Relaxed structures from a DFT study of these cases:
- W on Ga's site with added H near the interface of amorphous SiO2 on amorphous InGaZnO4 (model 2)
- W on Ga's site near the interface of amorphous SiO2 on amorphous InGaZnO4 (model 2)

They can include metastable forms and reference structures, such as a clean host or a free molecule. Learned potentials proposed many of the starting structures, and made any amorphous part.

A periodic cell (Ga19HIn20O150Si35WZn20, charge +2), relaxed in r2SCAN:
246
Lattice="11 0 0 0 11 0 0 0 26.7144" pbc="T T T"
O 1.289 6.993 0.013
In 10.958 9.098 0.008
O 3.454 9.154 0.019
In 8.326 5.788 0.05
Zn 8.946 1.152 0.217
O 6.948 1.441 0.203
Zn 10.633 3.46 0.577
O 7.192 3.967 0.573
O 6.631 6.924 0.674
O 6.779 9.483 0.891
Zn 5.843 0.14 0.979
O 9.713 10.561 0.973
Ga 2.503 10.558 1.071
Zn 2.744 7.675 1.203
O 9.789 7.795 1.206
Zn 2.294 2.641 1.666
Zn 0.001 6.335 1.683
O 3.962 6.327 1.714
O 4.176 0.047 1.805
O 9.484 2.395 1.789
O 1.456 9.172 1.787
O 0.92 4.171 1.926
O 9.113 5.378 2.041
O 1.562 0.908 2.084
In 8.539 9.213 2.204
Zn 10.512 0.763 2.435
In 7.914 3.524 2.609
In 5.761 6.715 2.579
O 3.408 3.369 3.002
O 1.38 6.793 2.989
In 2.876 5.346 3.234
O 6.596 2.105 3.403
O 7.49 7.73 3.403
Ga 4.524 10.298 3.493
O 8.961 10.825 3.526
Ga 1.546 8.554 3.619
O 6.834 5.168 3.651
O 3.478 8.795 3.709
In 0.138 3.66 3.792
Ga 8.633 6.117 3.757
O 6.335 10.278 3.755
Zn 4.779 2.462 3.999
Zn 1.901 0.774 4.091
Ga 7.406 0.716 4.329
O 0.227 1.692 4.291
O 9.231 4.142 4.389
O 4.488 6.332 4.422
O 3.796 0.688 4.494
O 0.883 10.027 4.593
O 9.911 6.983 4.684
O 1.573 4.686 5.113
Zn 6.915 8.748 5.073
Zn 10.114 0.152 5.157
Ga 5.804 5.21 5.312
Ga 3.726 7.795 5.436
O 1.796 7.829 5.55
O 8.604 1.36 5.63
O 4.599 3.741 5.563
O 5.043 9.096 5.924
In 0.256 6.393 6.097
Ga 2.831 3.73 6.166
O 6.687 6.778 6.163
O 8.264 9.636 6.158
O 6.127 1.056 6.359
In 9.029 3.262 6.366
O 7.061 4.261 6.445
In 4.277 0.149 6.521
Ga 1.11 9.511 6.45
O 2.582 1.903 6.582
O 0.055 0.033 6.938
O 3.972 6.809 7.04
O 9.581 5.294 7.154
Zn 7.816 0.391 7.269
Zn 6.175 2.76 7.337
Ga 7.792 5.833 7.335
O 2.7 9.93 7.29
Ga 0.951 1.53 7.449
O 10.892 3.009 7.361
Zn 5.606 7.833 7.445
O 10.881 8.376 7.464
Ga 9.059 8.856 7.577
O 2.899 4.232 7.935
O 8.059 2.287 8.183
O 1.072 6.129 8.163
Ga 3.01 6.057 8.383
O 8.266 7.407 8.412
Zn 10.953 4.557 8.494
O 4.401 0.628 8.67
Zn 3.412 2.471 8.662
O 8.413 10.142 8.825
O 5.521 8.825 9.012
O 5.322 3.102 9.135
O 7.368 5.156 9.102
O 1.69 1.671 9.183
Ga 0.664 7.813 9.207
In 3.588 9.637 9.161
O 2.57 7.702 9.585
Ga 8.667 2.737 9.842
O 4.327 5.912 9.778
Ga 5.753 4.747 9.914
Ga 8.811 6.189 9.857
O 0.559 9.566 10.021
Zn 9.897 10.545 10.021
O 9.713 4.354 10.204
In 5.536 1.261 10.299
O 9.963 1.496 10.319
O 10.406 7.064 10.322
In 7.119 8.96 10.289
Ga 0.724 1.793 10.67
H 3.442 4.088 10.664
O 7.393 2.185 11.131
O 3.494 10.335 11.09
Ga 3.697 6.988 11.191
O 7.949 7.155 11.213
O 6.215 10.603 11.375
O 3.856 2.043 11.466
O 8.842 9.76 11.584
O 6.058 4.814 11.707
O 1.241 3.341 11.76
In 1.619 9.811 11.797
O 5.296 7.815 11.879
Zn 10.573 4.646 12.007
O 0.87 0.743 12.146
W 3.099 3.471 12.181
In 9.685 7.954 12.333
In 7.836 0.46 12.432
O 2.985 5.432 12.381
O 2.669 8.002 12.379
Zn 6.643 3.385 12.833
In 6.76 6.472 12.811
In 4.509 9.601 12.766
O 10.723 6.252 12.961
Zn 1.38 6.984 13.403
O 4.414 3.636 13.473
O 0.366 8.974 13.497
O 6.443 1.65 13.606
O 10.106 3.473 13.634
O 7.867 4.782 13.727
In 0.364 1.851 13.784
O 2.595 10.303 13.846
O 9.332 0.707 13.86
O 8.175 7.684 13.921
O 5.648 10.323 14.293
O 2.159 2.822 14.399
In 3.768 5.381 14.411
O 5.428 6.585 14.486
Si 1.289 9.797 14.602
Si 8.997 4.106 14.68
Si 5.739 0.83 14.845
O 0.353 0.069 15.138
O 2.279 6.568 15.199
O 4.312 1.47 15.306
Si 9.681 10.968 15.257
O 9.075 9.522 15.449
O 8.167 2.977 15.488
Si 8.249 8.14 15.474
Si 3.162 2.513 15.671
O 9.812 4.912 15.843
Si 5.421 7.383 15.925
O 1.515 8.94 15.943
O 4.105 8.317 15.958
O 3.882 3.997 16.126
O 6.745 8.245 16.093
O 6.706 0.934 16.157
Si 2.592 7.791 16.262
O 9.318 0.871 16.517
O 9.009 7.209 16.524
Si 8.001 1.804 16.579
O 2.287 2.062 16.931
O 5.166 6.152 16.966
Si 9.403 5.788 17.159
Si 4.669 4.687 17.444
O 2.505 7.388 17.795
O 5.909 3.793 17.878
O 8.175 5.07 17.936
O 8.007 2.394 18.07
O 10.562 6.076 18.241
O 0.452 0.733 18.252
Si 1.729 1.741 18.417
Si 7.392 3.799 18.561
O 3.615 4.772 18.628
O 1.262 3.105 19.151
O 2.88 0.986 19.288
O 9.852 9.673 19.276
Si 2.54 7.827 19.359
Si 10.753 0.018 19.534
O 3.007 9.352 19.552
Si 10.826 6.464 19.807
O 1.079 7.476 19.922
O 3.591 6.908 20.147
O 7.38 3.818 20.163
Si 3.756 5.312 20.168
O 9.812 1.08 20.326
Si 2.592 10.733 20.299
O 9.635 7.337 20.487
O 1 10.663 20.522
Si 1.196 3.844 20.599
O 0.097 5.043 20.557
Si 9.264 8.913 20.632
O 5.216 5.075 20.724
O 2.618 4.526 20.979
O 7.67 8.989 20.96
Si 6.478 4.361 21.4
O 0.938 2.696 21.706
O 3.306 10.961 21.717
Si 9.327 0.539 21.783
O 9.819 9.94 21.824
O 7.707 0.484 21.863
O 5.57 9.837 22.214
Si 7.164 9.966 22.182
O 5.903 3.137 22.281
O 7.282 5.442 22.253
O 9.963 1.475 22.931
Si 4.357 10.648 22.898
Si 0.401 2.202 23.139
O 8.771 7.39 23.341
O 9.577 4.982 23.39
O 4.97 1.001 23.542
Si 8.214 5.868 23.501
Si 5.345 2.561 23.665
O 7.764 9.703 23.674
O 1.32 1.172 24.009
O 0.438 3.46 24.146
O 3.685 9.781 24.088
O 3.958 3.281 24.182
O 0.908 5.981 24.337
Si 8.815 8.659 24.346
Si 10.738 4.863 24.477
O 6.474 2.838 24.805
O 10.256 9.174 24.794
O 7.497 5.632 24.9
O 3.165 7.3 24.878
Si 3.922 8.69 25.257
O 5.523 8.445 25.394
Si 2.035 6.292 25.453
Si 1.13 1.251 25.626
Si 3.448 3.448 25.702
O 8.104 8.187 25.756
O 2.751 4.883 25.922
O 10.182 4.881 26.032
O 10.709 1.823 26.152
O 2.33 2.316 26.232
O 1.436 10.793 26.251
Si 6.34 2.9 26.42
Si 6.676 8.286 26.496
O 4.719 3.113 26.695

A periodic cell (Ga19HIn20O150Si35WZn20, charge +2), relaxed in r2SCAN:
246
Lattice="11 0 0 0 11 0 0 0 26.7144" pbc="T T T"
In 10.99 9.003 0.033
In 8.432 5.833 0.119
O 3.505 9.026 0.098
Zn 9.045 1.15 0.23
O 7.021 1.478 0.182
Zn 10.755 3.512 0.581
O 7.254 3.975 0.576
O 6.674 6.906 0.74
Zn 5.89 0.175 0.895
O 6.76 9.474 0.903
O 9.735 10.518 0.984
Ga 2.551 10.473 1.061
Zn 2.674 7.525 1.19
O 9.714 7.769 1.262
O 4.237 0.022 1.746
Zn 2.376 2.506 1.684
O 3.948 6.202 1.695
O 1.464 9.131 1.798
O 9.617 2.411 1.858
O 1.06 4.046 1.982
O 1.624 0.804 2.131
O 9.108 5.312 2.125
In 8.47 9.209 2.228
Zn 10.587 0.663 2.426
Zn 10.706 6.565 2.357
In 7.912 3.427 2.574
In 5.716 6.623 2.59
O 3.464 3.238 3.05
O 1.477 6.8 2.958
In 2.808 5.191 3.139
O 6.651 1.975 3.367
O 7.471 7.614 3.439
Ga 4.602 10.217 3.393
O 8.974 10.774 3.538
Ga 1.686 8.549 3.61
In 0.019 3.516 3.693
O 6.773 5.042 3.652
O 3.591 8.703 3.7
Ga 8.502 5.969 3.849
O 6.39 10.165 3.769
Zn 4.862 2.345 3.978
Zn 1.963 0.754 4.16
O 0.236 1.594 4.313
O 3.886 0.568 4.446
Ga 7.412 0.634 4.408
O 9.166 4.048 4.433
O 4.44 6.185 4.443
O 10.046 6.757 4.465
O 0.966 9.953 4.602
O 1.516 4.594 5.024
Zn 10.127 0.045 5.129
Zn 6.928 8.64 5.085
Ga 5.774 5.094 5.328
Ga 3.764 7.646 5.466
O 4.642 3.573 5.571
O 1.85 7.723 5.566
O 8.662 1.288 5.668
Ga 2.808 3.588 5.96
O 5.079 8.941 5.963
In 0.285 6.284 6.068
O 6.707 6.685 6.135
O 8.309 9.527 6.122
O 6.201 0.937 6.255
O 2.491 1.772 6.345
In 9.05 3.194 6.408
Ga 1.131 9.418 6.436
In 4.368 10.971 6.424
O 7.06 4.185 6.461
O 0.017 10.904 6.909
O 4.061 6.655 7.113
O 9.595 5.249 7.179
O 2.733 9.853 7.233
Zn 7.874 0.34 7.28
Ga 0.92 1.425 7.313
Zn 6.16 2.647 7.298
Ga 7.77 5.746 7.349
O 10.887 2.927 7.444
O 10.897 8.286 7.45
Zn 5.66 7.747 7.491
Ga 9.077 8.785 7.572
O 2.879 4.063 7.73
O 8.021 2.266 8.176
O 1.115 6.099 8.163
Ga 2.974 5.835 8.292
Zn 3.389 2.314 8.421
O 8.229 7.351 8.383
O 4.489 0.582 8.53
Zn 0.007 4.504 8.575
O 8.407 10.088 8.786
O 1.77 1.298 8.996
O 5.286 3.011 9.089
O 7.206 5.197 9.124
O 5.443 8.722 9.07
In 3.555 9.709 9.135
Ga 0.688 7.803 9.214
O 2.637 7.749 9.576
Ga 8.602 2.737 9.84
Ga 5.663 4.614 9.946
Ga 8.752 6.186 9.87
O 3.864 5.413 9.979
O 0.567 9.581 10.018
Zn 9.882 10.559 9.976
O 9.972 1.524 10.145
O 1.419 3.816 10.07
Ga 0.732 1.921 10.322
O 9.558 4.388 10.3
O 10.366 7.09 10.266
In 7.078 8.981 10.292
In 5.266 1.263 10.391
O 3.559 10.669 11.02
O 7.338 2.215 11.122
Ga 3.655 7.217 11.121
O 7.911 7.166 11.217
O 3.749 2.747 11.258
W 2.664 4.141 11.376
O 6.163 10.645 11.353
O 8.786 9.802 11.516
O 5.901 4.831 11.746
In 1.61 10.157 11.732
O 5.282 7.886 11.808
O 0.968 1.161 11.967
Zn 10.353 4.735 12.158
O 2.894 5.834 12.224
In 9.672 8.032 12.292
O 2.716 8.361 12.324
In 7.744 0.482 12.431
O 1.434 3.783 12.59
Zn 6.787 3.434 12.723
In 6.692 6.512 12.818
In 4.448 9.703 12.751
O 10.781 6.397 12.919
Zn 1.455 7.164 13.309
O 0.34 9.159 13.346
H 4.117 3.791 13.409
O 6.343 1.779 13.556
O 7.941 4.838 13.611
O 10.047 3.442 13.669
O 9.232 0.735 13.785
In 0.602 2.048 13.797
O 2.492 10.587 13.774
O 8.166 7.732 13.875
O 5.636 10.435 14.229
In 3.622 5.137 14.348
O 5.331 6.454 14.453
Si 1.23 9.929 14.511
Si 8.966 4.143 14.687
Si 5.697 0.94 14.812
O 1.99 2.936 14.979
O 0.286 0.166 15.08
O 2.303 6.567 15.085
Si 9.615 0.059 15.185
O 4.271 1.569 15.237
Si 8.22 8.199 15.431
O 9.031 9.597 15.431
O 8.04 3.105 15.506
O 9.773 4.982 15.822
Si 5.373 7.347 15.833
O 4.091 8.336 15.815
O 1.513 8.955 15.755
Si 3.19 2.522 15.937
O 6.685 8.245 15.959
O 6.662 1.02 16.127
Si 2.585 7.811 16.138
O 3.96 4.006 16.233
O 9.28 0.983 16.447
O 8.963 7.275 16.506
Si 7.952 1.892 16.573
O 5.162 6.233 16.999
Si 9.383 5.861 17.146
O 2.668 1.928 17.306
Si 4.69 4.772 17.508
O 2.492 7.493 17.697
O 5.919 3.886 17.979
O 8.191 5.126 17.956
O 7.99 2.451 18.078
O 10.553 6.145 18.215
O 0.533 0.771 18.371
Si 1.815 1.76 18.65
Si 7.413 3.865 18.606
O 3.611 4.846 18.673
O 1.29 3.176 19.221
Si 2.535 7.891 19.279
O 9.814 9.725 19.302
O 2.967 9.424 19.515
Si 10.756 0.034 19.598
O 2.853 1.067 19.681
Si 10.822 6.519 19.785
O 1.084 7.519 19.855
O 3.598 7.003 20.09
O 7.409 3.9 20.209
Si 3.757 5.409 20.198
O 9.823 1.108 20.388
O 9.636 7.381 20.487
Si 2.541 10.679 20.457
O 0.087 5.112 20.559
O 0.944 10.585 20.618
Si 1.204 3.934 20.657
Si 9.242 8.947 20.655
O 5.219 5.173 20.761
O 2.613 4.652 21.035
O 7.651 9.012 21.003
Si 6.469 4.424 21.428
Si 9.331 0.557 21.84
O 0.942 2.781 21.761
O 7.711 0.506 21.936
O 9.791 9.95 21.868
O 3.214 10.751 21.898
Si 7.173 9.982 22.244
O 5.874 3.177 22.266
O 7.256 5.472 22.337
O 5.581 9.85 22.302
O 9.996 1.478 22.984
Si 4.364 10.634 23.005
Si 0.426 2.222 23.18
O 9.573 4.965 23.414
O 8.793 7.389 23.39
O 4.938 1.051 23.531
Si 8.225 5.871 23.563
Si 5.336 2.603 23.657
O 7.774 9.703 23.733
O 1.367 1.191 24.029
O 3.969 3.34 24.198
O 0.445 3.454 24.212
O 0.921 5.976 24.268
O 3.768 9.841 24.273
Si 8.834 8.662 24.39
Si 10.751 4.87 24.487
O 6.489 2.861 24.782
O 3.219 7.283 24.799
O 10.272 9.183 24.833
O 7.55 5.643 24.984
Si 3.969 8.632 25.315
Si 2.039 6.332 25.38
O 5.564 8.353 25.417
Si 1.202 1.24 25.65
Si 3.47 3.499 25.722
O 8.141 8.185 25.812
O 2.726 4.918 25.925
O 10.228 4.897 26.049
O 10.794 1.819 26.214
O 2.398 2.317 26.258
O 1.508 10.775 26.254
Si 6.389 2.939 26.398
Si 6.699 8.246 26.533
O 1.291 7.121 26.583
O 4.769 3.174 26.694

A periodic cell (Ga19HIn20O150Si35WZn20, charge +2), relaxed in r2SCAN:
246
Lattice="11 0 0 0 11 0 0 0 26.7144" pbc="T T T"
In 10.975 8.998 0.019
In 8.421 5.804 0.099
O 3.505 9.019 0.127
Zn 9.026 1.134 0.214
O 6.997 1.459 0.169
Zn 10.739 3.494 0.572
O 7.241 3.959 0.56
O 6.704 6.905 0.742
Zn 5.869 0.164 0.915
O 6.752 9.468 0.904
O 9.723 10.508 0.975
Ga 2.529 10.473 1.068
Zn 2.653 7.526 1.207
O 9.705 7.758 1.245
Zn 2.368 2.504 1.674
O 3.936 6.206 1.702
O 4.21 0.028 1.765
O 9.589 2.396 1.839
O 1.437 9.133 1.807
O 1.044 4.044 1.974
O 1.597 0.809 2.132
O 9.091 5.296 2.101
In 8.464 9.188 2.221
Zn 10.698 6.548 2.332
Zn 10.555 0.658 2.418
In 7.882 3.405 2.561
In 5.705 6.63 2.575
O 3.467 3.246 3.023
O 1.463 6.793 2.965
In 2.8 5.188 3.154
O 6.605 1.966 3.368
O 7.445 7.608 3.444
Ga 4.548 10.216 3.412
O 8.935 10.757 3.528
O 6.739 5.037 3.627
Ga 1.643 8.548 3.621
In 0.005 3.514 3.679
O 3.539 8.707 3.731
Ga 8.481 5.958 3.811
O 6.334 10.141 3.777
Zn 4.815 2.335 3.998
Zn 1.913 0.747 4.163
O 0.197 1.595 4.314
Ga 7.362 0.608 4.395
O 9.142 4.032 4.393
O 10.026 6.755 4.413
O 3.826 0.568 4.469
O 4.399 6.184 4.459
O 0.909 9.947 4.621
O 1.493 4.583 5.046
Zn 10.095 0.043 5.128
Zn 6.869 8.628 5.094
Ga 5.738 5.081 5.303
Ga 3.711 7.628 5.498
O 8.617 1.263 5.641
O 4.584 3.576 5.607
O 1.799 7.721 5.584
Ga 2.756 3.591 6.046
In 0.255 6.283 6.027
O 5.022 8.916 5.999
O 6.64 6.667 6.137
O 8.265 9.51 6.121
O 6.154 0.894 6.223
O 2.45 1.774 6.418
In 9.013 3.167 6.357
O 7.056 4.162 6.377
In 4.302 10.96 6.449
Ga 1.074 9.431 6.464
O 10.979 10.932 6.935
O 9.584 5.276 7.057
Zn 6.119 2.634 7.187
O 3.967 6.625 7.168
Zn 7.832 0.32 7.268
Ga 7.769 5.731 7.281
O 2.671 9.841 7.268
Ga 0.872 1.45 7.383
O 10.806 2.935 7.464
Zn 5.598 7.692 7.511
O 10.844 8.302 7.473
Ga 9.017 8.773 7.581
O 2.739 4.06 7.83
O 8.007 2.211 8.134
O 1.008 6.096 8.214
Ga 2.86 5.841 8.363
O 8.155 7.342 8.384
O 4.407 0.538 8.546
Zn 3.365 2.331 8.515
Zn 10.861 4.54 8.525
O 8.345 10.067 8.796
O 5.308 2.973 8.937
O 7.372 5.047 9.01
O 1.655 1.467 9.095
O 5.4 8.669 9.088
Ga 0.626 7.811 9.237
In 3.528 9.665 9.162
O 2.577 7.746 9.611
Ga 8.577 2.728 9.78
Ga 8.704 6.165 9.849
Ga 5.905 4.434 9.999
Zn 9.828 10.504 9.972
O 0.531 9.586 10.051
O 9.569 4.361 10.209
O 3.463 5.377 10.159
In 5.311 1.258 10.317
O 9.861 1.461 10.254
O 10.28 7.111 10.274
In 7.033 8.9 10.305
Ga 0.599 1.918 10.469
O 1.068 3.788 10.902
O 3.7 2.688 10.958
O 3.525 10.638 11.039
O 7.306 2.284 11.111
Ga 3.568 7.191 11.193
O 7.849 7.052 11.262
O 6.149 10.626 11.311
W 2.761 4.103 11.466
O 8.74 9.71 11.517
O 5.251 7.833 11.827
In 1.585 10.147 11.766
H 5.358 4.641 11.99
Zn 10.322 4.749 12.042
O 0.968 1.159 12.068
In 9.659 7.979 12.318
In 7.747 0.458 12.351
O 2.956 5.84 12.421
O 2.688 8.373 12.375
In 4.435 9.696 12.745
Zn 6.999 3.367 12.894
O 10.819 6.362 12.892
In 6.686 6.538 12.943
O 5.464 4.679 13
O 2.67 3.624 13.218
O 8.251 4.812 13.429
Zn 1.447 7.16 13.414
O 0.323 9.123 13.387
O 6.288 1.709 13.465
O 10.391 3.478 13.653
O 9.11 0.751 13.778
O 2.443 10.626 13.806
In 0.948 2.057 13.891
O 8.15 7.731 13.937
In 3.766 5.283 14.329
O 5.514 10.439 14.293
Si 1.187 9.943 14.539
Si 9.226 4.146 14.609
O 5.335 6.735 14.564
Si 5.636 0.974 14.773
O 0.242 0.197 15.038
Si 9.587 0.094 15.146
O 2.375 6.677 15.146
O 4.228 1.701 15.16
O 8.188 3.125 15.344
O 9.087 9.605 15.421
O 1.779 2.798 15.524
Si 8.242 8.242 15.486
O 9.886 5.009 15.813
O 1.489 9.025 15.819
Si 5.384 7.553 15.973
O 4.088 8.514 16.019
O 6.624 1.166 16.059
Si 3.242 2.576 16.084
O 6.742 8.387 16.095
O 3.999 4.128 16.151
Si 2.587 7.908 16.217
O 9.245 0.982 16.432
Si 7.971 1.962 16.475
O 9.012 7.286 16.505
Si 9.464 5.881 17.136
O 5.182 6.361 17.068
Si 4.71 4.879 17.488
O 3.1 2.027 17.569
O 2.441 7.531 17.757
O 5.947 3.982 17.91
O 8.255 5.168 17.936
O 8.003 2.535 17.972
O 10.626 6.178 18.211
O 0.732 0.814 18.373
Si 7.434 3.922 18.557
O 3.625 4.895 18.65
Si 2.003 1.808 18.739
O 1.382 3.211 19.243
O 9.904 9.777 19.243
Si 2.55 7.932 19.328
Si 10.849 0.089 19.552
O 2.985 9.465 19.551
Si 10.856 6.548 19.79
O 2.932 1.11 19.865
O 1.121 7.535 19.944
O 3.652 7.048 20.091
O 7.417 3.906 20.161
Si 3.786 5.452 20.182
O 9.879 1.153 20.317
O 9.649 7.428 20.433
Si 2.566 10.688 20.538
O 0.1 5.131 20.557
Si 9.282 9.003 20.584
O 0.966 10.625 20.642
Si 1.244 3.979 20.667
O 5.251 5.189 20.721
O 7.685 9.074 20.923
O 2.641 4.721 21.039
Si 6.493 4.435 21.394
Si 9.364 0.603 21.766
O 0.991 2.827 21.773
O 9.81 9.995 21.81
O 7.743 0.551 21.87
O 3.194 10.662 21.995
O 5.887 3.204 22.249
Si 7.212 10.023 22.185
O 7.288 5.479 22.299
O 5.619 9.88 22.277
O 10.014 1.517 22.924
Si 4.409 10.63 23.031
Si 0.445 2.242 23.167
O 9.582 4.974 23.407
O 8.797 7.403 23.368
O 4.958 1.072 23.499
Si 8.236 5.885 23.54
Si 5.343 2.624 23.636
O 7.812 9.735 23.676
O 1.361 1.193 24.02
O 3.97 3.347 24.182
O 0.45 3.458 24.219
O 0.918 5.985 24.269
O 3.856 9.876 24.341
Si 8.842 8.682 24.36
Si 10.754 4.874 24.486
O 6.49 2.871 24.77
O 3.197 7.314 24.797
O 10.284 9.189 24.812
O 7.549 5.66 24.957
Si 3.978 8.63 25.345
Si 2.035 6.342 25.38
O 5.56 8.3 25.436
Si 1.194 1.238 25.64
Si 3.463 3.502 25.706
O 8.14 8.223 25.784
O 2.733 4.928 25.912
O 10.226 4.892 26.045
O 10.78 1.806 26.203
O 2.384 2.326 26.245
O 1.509 10.774 26.249
Si 6.375 2.924 26.384
Si 6.714 8.242 26.53
O 1.283 7.118 26.59
O 4.758 3.164 26.678

A periodic cell (Ga19HIn20O150Si35WZn20, charge +2), relaxed in r2SCAN:
246
Lattice="11 0 0 0 11 0 0 0 26.7144" pbc="T T T"
In 10.98 9.02 0.04
In 8.42 5.849 0.126
O 3.492 9.044 0.1
Zn 9.036 1.168 0.238
O 7.012 1.495 0.187
Zn 10.746 3.53 0.587
O 7.244 3.993 0.583
O 6.664 6.924 0.748
Zn 5.882 0.193 0.902
O 6.752 9.491 0.911
O 9.727 10.536 0.992
Ga 2.541 10.491 1.067
Zn 2.666 7.542 1.196
O 9.705 7.787 1.27
Zn 2.367 2.524 1.692
O 3.941 6.222 1.706
O 4.23 0.035 1.753
O 1.456 9.148 1.806
O 9.607 2.428 1.862
O 1.052 4.064 1.988
O 1.618 0.821 2.139
O 9.099 5.33 2.132
In 8.461 9.227 2.237
Zn 10.58 0.681 2.434
Zn 10.697 6.584 2.366
In 7.905 3.444 2.582
In 5.709 6.641 2.601
O 1.469 6.817 2.966
O 3.459 3.257 3.054
In 2.801 5.21 3.15
O 6.645 1.99 3.373
Ga 4.595 10.232 3.4
O 7.464 7.63 3.45
O 8.966 10.79 3.548
Ga 1.68 8.565 3.619
In 0.013 3.536 3.702
O 6.766 5.058 3.663
O 3.584 8.719 3.711
O 6.383 10.18 3.777
Ga 8.495 5.985 3.858
Zn 4.856 2.362 3.982
Zn 1.957 0.774 4.172
O 0.227 1.611 4.314
Ga 7.404 0.651 4.419
O 9.161 4.064 4.441
O 3.882 0.585 4.452
O 4.434 6.202 4.455
O 10.041 6.771 4.475
O 0.96 9.97 4.61
O 1.51 4.609 5.034
Zn 10.124 0.064 5.136
Zn 6.919 8.656 5.096
Ga 5.768 5.109 5.339
Ga 3.756 7.66 5.481
O 4.637 3.587 5.578
O 1.842 7.737 5.576
O 8.659 1.307 5.675
Ga 2.803 3.6 5.969
O 5.072 8.956 5.976
In 0.278 6.298 6.08
O 8.303 9.54 6.131
O 6.699 6.698 6.15
O 6.2 0.949 6.259
O 2.48 1.784 6.343
In 9.051 3.212 6.419
Ga 1.124 9.434 6.444
In 4.361 10.991 6.43
O 7.056 4.2 6.472
O 0.011 10.92 6.919
O 4.05 6.669 7.13
O 9.591 5.265 7.191
O 2.727 9.868 7.239
Zn 7.875 0.355 7.285
Ga 0.919 1.439 7.328
Zn 6.161 2.659 7.303
Ga 7.765 5.758 7.362
O 10.89 2.945 7.458
Zn 5.65 7.76 7.504
O 10.892 8.299 7.458
Ga 9.073 8.797 7.579
O 2.876 4.077 7.738
O 8.025 2.28 8.183
O 1.109 6.112 8.181
Ga 2.968 5.843 8.313
Zn 3.385 2.339 8.449
O 8.224 7.366 8.396
O 4.485 0.597 8.534
Zn 0.015 4.515 8.598
O 8.409 10.104 8.793
O 1.771 1.309 9.007
O 5.291 3.024 9.089
O 7.206 5.205 9.143
O 5.437 8.733 9.085
In 3.549 9.727 9.14
Ga 0.684 7.819 9.224
O 2.635 7.763 9.583
Ga 8.617 2.754 9.842
Ga 8.753 6.199 9.881
Ga 5.658 4.622 9.955
O 3.86 5.417 10.003
O 0.57 9.598 10.02
Zn 9.89 10.585 9.975
O 9.99 1.547 10.148
O 1.468 3.825 10.102
Ga 0.751 1.962 10.337
O 9.578 4.406 10.298
O 10.36 7.114 10.279
In 7.082 8.998 10.291
In 5.264 1.275 10.394
O 3.558 10.684 11.025
O 7.352 2.236 11.127
Ga 3.643 7.243 11.13
O 3.753 2.726 11.237
O 7.896 7.176 11.221
W 2.703 4.15 11.437
O 6.165 10.66 11.356
O 8.788 9.82 11.516
In 1.604 10.185 11.736
O 5.86 4.828 11.767
O 5.269 7.9 11.828
O 0.965 1.184 11.979
Zn 10.407 4.749 12.157
O 2.864 5.882 12.232
In 9.658 8.047 12.295
O 2.705 8.395 12.33
In 7.747 0.5 12.427
O 1.385 3.813 12.582
Zn 6.805 3.445 12.717
In 6.672 6.52 12.82
In 4.44 9.724 12.757
O 10.765 6.422 12.936
H 3.885 3.825 13.264
Zn 1.432 7.209 13.307
O 0.329 9.187 13.354
O 6.336 1.796 13.553
O 7.91 4.858 13.627
O 10.027 3.469 13.676
O 9.225 0.762 13.789
In 0.578 2.074 13.8
O 2.482 10.615 13.786
O 8.15 7.739 13.872
O 5.623 10.454 14.237
In 3.552 5.152 14.344
O 5.289 6.422 14.453
Si 1.218 9.958 14.517
Si 8.948 4.169 14.693
Si 5.687 0.962 14.808
O 1.981 2.977 14.972
O 0.27 0.191 15.089
O 2.251 6.585 15.095
Si 9.599 0.076 15.188
O 4.256 1.597 15.217
Si 8.197 8.214 15.424
O 9.004 9.615 15.419
O 8.034 3.124 15.516
O 9.753 5.015 15.825
Si 5.344 7.344 15.818
O 4.065 8.335 15.792
O 1.495 8.986 15.765
Si 3.178 2.543 15.927
O 6.652 8.247 15.928
O 6.639 1.05 16.132
Si 2.557 7.83 16.139
O 3.962 4.03 16.201
O 9.257 0.989 16.455
O 8.932 7.303 16.517
Si 7.938 1.91 16.578
O 5.15 6.252 17.006
Si 9.363 5.888 17.152
O 2.657 1.958 17.299
Si 4.684 4.786 17.497
O 2.479 7.515 17.698
O 5.911 3.898 17.967
O 8.178 5.145 17.965
O 7.98 2.466 18.084
O 10.537 6.174 18.216
O 0.527 0.784 18.366
Si 1.806 1.776 18.645
Si 7.402 3.88 18.609
O 3.601 4.848 18.659
O 1.277 3.188 19.221
Si 2.527 7.907 19.281
O 9.81 9.742 19.304
O 2.963 9.436 19.523
Si 10.75 0.052 19.597
O 2.85 1.08 19.668
Si 10.813 6.537 19.787
O 1.079 7.532 19.862
O 3.595 7.01 20.075
O 7.395 3.912 20.211
Si 3.747 5.416 20.185
O 9.818 1.126 20.387
O 9.63 7.4 20.494
Si 2.538 10.699 20.456
O 0.074 5.126 20.554
O 0.941 10.607 20.617
Si 1.192 3.948 20.655
Si 9.236 8.966 20.659
O 5.208 5.179 20.753
O 2.601 4.666 21.025
O 7.646 9.032 21.006
Si 6.457 4.438 21.431
Si 9.325 0.576 21.84
O 0.935 2.799 21.764
O 7.705 0.525 21.936
O 9.787 9.97 21.869
O 3.212 10.78 21.896
Si 7.167 10.001 22.247
O 5.861 3.192 22.271
O 7.242 5.486 22.34
O 5.575 9.869 22.304
O 9.988 1.498 22.983
Si 4.358 10.652 23.008
Si 0.418 2.241 23.183
O 9.561 4.985 23.419
O 8.776 7.407 23.394
O 4.931 1.066 23.541
Si 8.21 5.888 23.567
Si 5.326 2.619 23.664
O 7.769 9.724 23.736
O 1.357 1.21 24.034
O 3.959 3.356 24.204
O 0.435 3.474 24.214
O 0.91 5.995 24.275
O 3.757 9.854 24.271
Si 8.823 8.678 24.395
Si 10.739 4.889 24.492
O 6.48 2.881 24.788
O 3.21 7.299 24.804
O 10.263 9.195 24.839
O 7.538 5.66 24.989
Si 3.959 8.649 25.318
Si 2.029 6.35 25.386
O 5.554 8.373 25.424
Si 1.192 1.259 25.656
Si 3.46 3.517 25.728
O 8.13 8.203 25.817
O 2.716 4.935 25.93
O 10.216 4.914 26.054
O 10.784 1.838 26.217
O 2.388 2.335 26.263
O 1.498 10.793 26.261
Si 6.38 2.957 26.404
Si 6.689 8.264 26.541
O 1.282 7.139 26.59
O 4.76 3.192 26.699
